Relaxed structures from a DFT study of S substituting for Ni at the Σ5 (210)[001] symmetric tilt grain boundary in fluorite NiSi2

They can include metastable forms and reference structures, such as a clean host or a free molecule. Learned potentials proposed many of the starting structures, and made any amorphous part.

A slab (83 Ni, 1 S and 168 Si atoms), relaxed in r2SCAN with the first 42 atoms held:
252
Lattice="10.7722 0 0 5.3861 12.0437 0 0 0 38.74" pbc="T T F"
Si 4.012 5.509 17.195
Si 6.872 5.541 17.186
Si 9.374 5.605 17.165
Si 12.158 5.59 17.237
Si 12.091 11.531 17.195
Si 6.681 11.626 17.165
Si 9.465 11.612 17.237
Si 14.951 11.562 17.186
Ni 5.518 3.776 17.561
Ni 10.69 3.77 17.592
Ni 7.997 9.792 17.592
Ni 13.597 9.798 17.561
Si 9.658 1.778 18.172
Si 6.965 7.8 18.172
Si 6.601 1.78 18.279
Si 3.908 7.803 18.279
Si 2.777 2.06 18.673
Si 10.856 8.082 18.673
Si 12.164 4.05 19.293
Si 4.039 4.059 19.288
Ni 2.717 5.968 19.281
Si 9.471 10.072 19.293
Si 12.118 10.081 19.288
Ni 10.796 11.989 19.281
Si 9.286 4.133 19.361
Si 6.593 10.155 19.361
Si 6.804 3.947 19.474
Si 14.883 9.969 19.474
Ni 10.624 0.05 19.753
Ni 7.931 6.073 19.753
Si 1.223 1.742 20.458
Si 4.324 1.721 20.476
Ni 6.716 1.801 20.549
Si 9.167 1.834 20.487
Si 12.403 7.743 20.476
Ni 4.023 7.823 20.549
Si 9.302 7.764 20.458
Si 6.474 7.856 20.487
Ni 10.736 3.636 21.116
Ni 8.043 9.658 21.116
Ni 5.267 3.76 21.173
Ni 13.346 9.782 21.173
Si 9.517 1.738 6.508
Si 6.825 7.76 6.508
Si 1.121 2.017 6.763
Si 9.201 8.038 6.763
Ni 8.138 5.953 7.137
Ni 5.445 11.975 7.137
Si 9.698 4.136 7.478
Si 6.624 4.196 7.548
Si 7.005 10.158 7.478
Si 14.703 10.218 7.549
Si 4.1 4.178 7.63
Si 12.18 10.2 7.63
Ni 12.173 4.11 7.698
Ni 9.479 10.131 7.698
Ni 8.036 2.37 8.143
Ni 5.343 8.392 8.143
Ni 2.887 2.253 8.202
Ni 10.966 8.275 8.202
Si 4.14 0.369 8.55
Si 12.219 6.391 8.55
Si 6.697 0.511 8.589
Si 4.004 6.533 8.589
Si 1.442 0.541 8.798
Si 9.408 0.558 8.765
Si 6.715 6.579 8.765
Si 9.521 6.563 8.798
Ni 5.394 4.839 9.513
Ni 10.762 4.782 9.515
Ni 8.069 10.804 9.516
Ni 13.473 10.861 9.513
Si 1.409 3.006 9.841
Si 9.489 9.028 9.841
Si 6.737 3.007 9.899
Si 9.412 2.984 9.894
Si 4.044 9.028 9.899
Si 6.719 9.006 9.894
Si 4.094 2.991 9.952
Si 12.173 9.013 9.952
Ni 5.423 1.168 10.507
Ni 13.502 7.19 10.507
Ni 10.792 1.21 10.558
Ni 8.099 7.232 10.558
Si 4.044 5.434 11.185
Si 6.761 5.442 11.185
Si 9.428 5.426 11.174
Si 12.161 5.429 11.154
Si 6.735 11.449 11.175
Si 9.468 11.451 11.155
Si 12.123 11.456 11.185
Si 14.84 11.464 11.185
Ni 8.085 3.612 11.747
Ni 5.392 9.634 11.747
Ni 2.723 3.621 11.785
Ni 10.802 9.643 11.785
Si 1.362 1.839 12.322
Si 4.072 1.802 12.291
Si 6.748 1.801 12.296
Si 9.443 1.827 12.322
Si 4.055 7.822 12.296
Si 6.75 7.849 12.323
Si 12.151 7.824 12.291
Si 9.441 7.861 12.322
Ni 2.72 0.042 12.958
Ni 8.093 0.036 12.978
Ni 5.399 6.058 12.978
Ni 10.799 6.064 12.957
Si 6.737 4.249 13.523
Si 9.454 4.261 13.517
Si 6.761 10.282 13.517
Si 14.816 10.27 13.523
Si 4.058 4.247 13.581
Si 12.137 4.255 13.565
Si 9.444 10.277 13.565
Si 12.137 10.269 13.581
Ni 5.41 2.419 14.076
Ni 10.777 2.452 14.103
Ni 13.489 8.44 14.076
Ni 8.084 8.473 14.103
Si 1.378 0.691 14.747
Si 9.43 0.666 14.746
Si 6.737 6.688 14.745
Si 9.458 6.713 14.746
Si 6.757 0.647 14.756
Si 4.04 0.672 14.778
Si 4.064 6.668 14.756
Si 12.119 6.694 14.777
Ni 8.098 4.904 15.271
Ni 5.404 10.926 15.271
Ni 2.702 4.897 15.37
Ni 10.782 10.92 15.37
Si 4.08 3.053 15.94
Si 6.773 3.056 15.856
Si 9.422 3.098 15.859
Si 4.08 9.078 15.856
Si 6.729 9.12 15.859
Si 12.159 9.075 15.94
Si 12.105 3.088 15.955
Si 9.413 9.11 15.955
Ni 2.688 1.305 16.555
Ni 8.096 1.273 16.566
Ni 5.403 7.295 16.565
Ni 10.767 7.327 16.554
Si 12.159 5.447 21.509
Si 4.004 5.649 21.48
Si 9.46 11.473 21.508
Si 12.082 11.671 21.488
Si 9.381 5.47 21.582
Si 6.688 11.49 21.589
Si 6.712 5.463 21.665
Si 14.792 11.483 21.667
Ni 2.711 1.214 22.2
Ni 10.792 7.235 22.188
Ni 8.16 1.228 22.429
Ni 5.468 7.251 22.429
Si 1.357 3.011 22.843
Si 6.721 3.003 22.784
Si 9.436 9.035 22.84
Si 14.799 9.025 22.776
Si 4.021 3.025 22.88
Si 9.464 3.027 22.933
Si 6.773 9.05 22.934
Si 12.084 9.058 22.864
Ni 8.104 4.831 23.437
Ni 2.682 4.865 23.362
Ni 10.749 10.894 23.362
Ni 5.407 10.849 23.451
Si 1.384 0.596 24.022
Si 4.028 0.616 24.014
Si 9.468 6.617 24.01
Si 12.11 6.633 23.994
Si 6.745 0.584 24.085
Si 9.473 0.59 24.117
Si 4.048 6.609 24.076
Si 6.79 6.616 24.113
Ni 5.389 2.382 24.648
Ni 13.447 8.414 24.619
Ni 10.85 2.393 24.694
Ni 8.167 8.419 24.69
Si 4.065 4.213 25.196
Si 6.742 4.172 25.227
Si 9.454 4.189 25.241
Si 12.17 4.218 25.217
Si 6.767 10.208 25.246
Si 12.123 10.241 25.189
Si 14.81 10.188 25.228
Si 9.468 10.254 25.227
Ni 10.804 6.001 25.783
Ni 8.096 12.024 25.803
Ni 5.414 5.977 25.882
Ni 13.48 11.988 25.889
Si 9.445 1.757 26.449
Si 4.034 7.78 26.396
Si 12.133 7.807 26.423
Si 4.078 1.749 26.455
Si 1.398 1.767 26.469
Si 6.723 1.754 26.467
Si 6.78 7.782 26.458
Si 9.489 7.793 26.465
Ni 8.082 3.533 27.014
Ni 2.768 3.578 26.999
Ni 5.389 9.552 27.007
Ni 10.821 9.63 27.012
Si 9.437 5.367 27.575
Si 12.169 5.389 27.569
Si 6.718 11.39 27.586
Si 9.402 11.373 27.619
Si 6.775 5.349 27.689
Si 4.068 5.373 27.687
Si 12.195 11.364 27.721
Si 14.839 11.374 27.684
Ni 10.79 1.141 28.192
Ni 8.149 7.142 28.185
Ni 13.469 7.199 28.174
Ni 5.399 1.102 28.251
Si 1.342 2.97 28.777
Si 9.457 2.952 28.849
Si 9.45 8.943 28.846
Si 4.073 2.949 28.882
Si 6.745 2.972 28.94
Si 4.137 8.871 28.886
Si 12.123 8.992 28.864
Si 6.675 8.808 28.951
Ni 10.808 4.779 29.224
Ni 7.988 10.656 29.272
Ni 5.404 4.777 29.418
Ni 13.599 10.731 29.512
Si 3.921 0.449 29.994
Si 6.846 0.544 30.044
Si 12.104 6.533 30.013
Si 4.068 6.603 30.043
Si 9.5 0.569 30.097
Si 6.822 6.557 30.056
Si 1.199 0.498 30.229
Si 9.383 6.467 30.237
Ni 2.583 2.261 30.509
Ni 8.171 2.367 30.61
Ni 10.771 8.345 30.603
Si 12.042 4.095 31.15
Si 9.589 4.149 31.18
Si 14.414 9.314 31.199
Si 4.072 3.952 31.27
Si 9.357 10.161 31.253
Si 12.044 10.168 31.312
Si 6.986 10.475 31.32
Ni 2.72 5.786 31.621
Ni 10.759 12.011 31.624
Si 6.43 2.036 32.025
Si 12.686 7.888 32.165
Si 4.07 1.74 32.281
S 5.4 9.54 32.434

A slab (84 Ni and 168 Si atoms), relaxed in r2SCAN with the first 42 atoms held:
252
Lattice="10.7722 0 0 5.3861 12.0437 0 0 0 38.74" pbc="T T F"
Si 4.012 5.509 17.195
Si 6.872 5.541 17.186
Si 9.374 5.605 17.165
Si 12.158 5.59 17.237
Si 12.091 11.531 17.195
Si 6.681 11.626 17.165
Si 9.465 11.612 17.237
Si 14.951 11.562 17.186
Ni 5.518 3.776 17.561
Ni 10.69 3.77 17.592
Ni 7.997 9.792 17.592
Ni 13.597 9.798 17.561
Si 9.658 1.778 18.172
Si 6.965 7.8 18.172
Si 6.601 1.78 18.279
Si 3.908 7.803 18.279
Si 2.777 2.06 18.673
Si 10.856 8.082 18.673
Si 12.164 4.05 19.293
Si 4.039 4.059 19.288
Ni 2.717 5.968 19.281
Si 9.471 10.072 19.293
Si 12.118 10.081 19.288
Ni 10.796 11.989 19.281
Si 9.286 4.133 19.361
Si 6.593 10.155 19.361
Si 6.804 3.947 19.474
Si 14.883 9.969 19.474
Ni 10.624 0.05 19.753
Ni 7.931 6.073 19.753
Si 1.223 1.742 20.458
Si 4.324 1.721 20.476
Ni 6.716 1.801 20.549
Si 9.167 1.834 20.487
Si 12.403 7.743 20.476
Ni 4.023 7.823 20.549
Si 9.302 7.764 20.458
Si 6.474 7.856 20.487
Ni 10.736 3.636 21.116
Ni 8.043 9.658 21.116
Ni 5.267 3.76 21.173
Ni 13.346 9.782 21.173
Si 9.517 1.739 6.508
Si 6.824 7.761 6.508
Si 1.121 2.017 6.763
Si 9.2 8.039 6.763
Ni 8.138 5.953 7.137
Ni 5.445 11.975 7.137
Si 9.698 4.136 7.478
Si 6.624 4.196 7.548
Si 7.005 10.158 7.478
Si 14.703 10.218 7.548
Si 4.1 4.178 7.63
Si 12.179 10.2 7.63
Ni 12.173 4.11 7.698
Ni 9.48 10.132 7.698
Ni 8.036 2.371 8.143
Ni 5.343 8.392 8.142
Ni 2.887 2.254 8.202
Ni 10.966 8.275 8.202
Si 4.14 0.37 8.55
Si 12.219 6.391 8.549
Si 6.697 0.511 8.589
Si 4.004 6.533 8.589
Si 1.442 0.541 8.798
Si 9.408 0.558 8.765
Si 6.715 6.58 8.764
Si 9.521 6.563 8.798
Ni 5.394 4.84 9.513
Ni 10.762 4.782 9.515
Ni 8.069 10.804 9.516
Ni 13.473 10.861 9.513
Si 1.409 3.006 9.841
Si 9.489 9.028 9.841
Si 6.737 3.007 9.899
Si 9.412 2.984 9.894
Si 4.044 9.029 9.899
Si 6.719 9.006 9.894
Si 4.094 2.991 9.952
Si 12.173 9.013 9.952
Ni 5.423 1.169 10.507
Ni 13.502 7.19 10.506
Ni 10.792 1.21 10.558
Ni 8.099 7.232 10.558
Si 4.044 5.434 11.184
Si 6.761 5.443 11.184
Si 9.428 5.427 11.174
Si 12.161 5.429 11.154
Si 6.735 11.449 11.175
Si 9.468 11.451 11.155
Si 12.123 11.456 11.185
Si 14.84 11.464 11.184
Ni 8.085 3.613 11.747
Ni 5.392 9.634 11.747
Ni 2.723 3.621 11.784
Ni 10.802 9.643 11.785
Si 1.362 1.84 12.322
Si 4.072 1.803 12.291
Si 6.748 1.801 12.296
Si 9.443 1.827 12.322
Si 4.055 7.822 12.295
Si 6.75 7.849 12.322
Si 12.151 7.824 12.29
Si 9.441 7.861 12.321
Ni 2.72 0.043 12.958
Ni 8.093 0.036 12.978
Ni 5.399 6.058 12.978
Ni 10.799 6.064 12.957
Si 6.737 4.249 13.523
Si 9.454 4.261 13.517
Si 6.761 10.282 13.517
Si 14.816 10.27 13.523
Si 4.058 4.248 13.581
Si 12.136 4.256 13.565
Si 9.444 10.277 13.565
Si 12.137 10.269 13.581
Ni 5.41 2.419 14.076
Ni 10.777 2.452 14.102
Ni 13.489 8.44 14.076
Ni 8.084 8.473 14.102
Si 1.378 0.691 14.747
Si 9.43 0.666 14.745
Si 6.737 6.688 14.745
Si 9.458 6.713 14.746
Si 6.757 0.647 14.755
Si 4.04 0.673 14.778
Si 4.064 6.668 14.756
Si 12.119 6.694 14.777
Ni 8.098 4.904 15.271
Ni 5.405 10.926 15.271
Ni 2.702 4.897 15.369
Ni 10.781 10.92 15.37
Si 4.08 3.054 15.94
Si 6.773 3.056 15.857
Si 9.421 3.098 15.859
Si 4.08 9.078 15.856
Si 6.729 9.12 15.859
Si 12.159 9.075 15.94
Si 12.105 3.088 15.955
Si 9.413 9.11 15.955
Ni 2.688 1.305 16.555
Ni 8.096 1.273 16.565
Ni 5.403 7.295 16.566
Ni 10.767 7.327 16.555
Si 12.157 5.448 21.51
Si 3.999 5.646 21.483
Si 9.457 11.474 21.502
Si 12.081 11.67 21.484
Si 9.382 5.47 21.585
Si 6.689 11.489 21.597
Si 6.714 5.462 21.665
Si 14.794 11.48 21.674
Ni 2.711 1.217 22.2
Ni 10.794 7.238 22.196
Ni 8.161 1.229 22.419
Ni 5.464 7.242 22.423
Si 1.354 3.011 22.847
Si 6.722 3.002 22.783
Si 9.429 9.031 22.842
Si 14.805 9.024 22.773
Si 4.016 3.032 22.879
Si 9.465 3.024 22.936
Si 6.763 9.046 22.931
Si 12.092 9.057 22.869
Ni 8.106 4.829 23.44
Ni 2.674 4.867 23.37
Ni 10.743 10.894 23.353
Ni 5.411 10.844 23.467
Si 1.383 0.597 24.024
Si 4.025 0.617 24.016
Si 9.463 6.618 24.013
Si 12.116 6.642 24.004
Si 6.737 0.59 24.064
Si 9.476 0.594 24.105
Si 4.052 6.607 24.083
Si 6.776 6.606 24.113
Ni 5.387 2.383 24.644
Ni 13.475 8.421 24.622
Ni 10.846 2.389 24.699
Ni 8.141 8.408 24.679
Si 4.054 4.208 25.203
Si 6.742 4.174 25.229
Si 9.458 4.191 25.244
Si 12.16 4.218 25.225
Si 9.443 10.247 25.199
Si 12.13 10.24 25.168
Si 6.759 10.2 25.276
Si 14.825 10.192 25.258
Ni 10.797 6.009 25.79
Ni 8.088 12.03 25.807
Ni 5.406 5.966 25.885
Ni 13.475 12.003 25.851
Si 4.067 1.764 26.447
Si 4.051 7.792 26.424
Si 12.147 7.803 26.41
Si 1.378 1.76 26.486
Si 6.739 1.774 26.454
Si 9.443 1.754 26.465
Si 6.769 7.773 26.466
Si 9.454 7.78 26.459
Ni 10.803 9.604 26.94
Ni 2.749 3.573 27.012
Ni 8.093 3.55 27.014
Ni 5.408 9.547 27.085
Si 9.433 5.38 27.591
Si 12.166 5.388 27.572
Si 6.729 11.396 27.621
Si 9.46 11.392 27.574
Si 12.129 11.381 27.629
Si 6.767 5.349 27.696
Si 4.065 5.368 27.701
Si 14.825 11.368 27.655
Ni 10.762 1.122 28.227
Ni 5.41 1.154 28.227
Ni 8.121 7.155 28.22
Ni 13.475 7.19 28.167
Si 1.326 2.932 28.808
Si 9.482 8.938 28.81
Si 12.104 8.965 28.785
Si 9.459 2.948 28.868
Si 4.063 2.961 28.889
Si 6.758 2.987 28.948
Si 6.686 8.84 29.046
Si 4.099 8.904 29.008
Ni 10.812 4.764 29.219
Ni 8.12 10.717 29.233
Ni 13.453 10.739 29.34
Ni 5.406 4.776 29.435
Si 3.942 0.487 29.98
Si 6.845 0.568 30.02
Si 12.121 6.51 30
Si 4.103 6.637 30.024
Si 1.308 0.392 30.134
Si 9.431 0.5 30.134
Si 6.843 6.545 30.099
Si 9.411 6.463 30.239
Ni 2.59 2.267 30.525
Ni 8.174 2.386 30.635
Ni 10.819 8.318 30.566
Si 9.612 4.15 31.184
Si 12.07 4.123 31.161
Si 7.014 10.013 31.198
Si 9.422 10.131 31.175
Si 12.046 10.171 31.211
Si 4.076 3.951 31.289
Si 14.458 9.813 31.33
Ni 5.293 11.332 31.53
Ni 2.763 5.835 31.597
Ni 10.759 12.003 31.6
Si 6.425 2.033 32.025
Si 12.884 7.97 32.093
Si 4.073 1.721 32.275
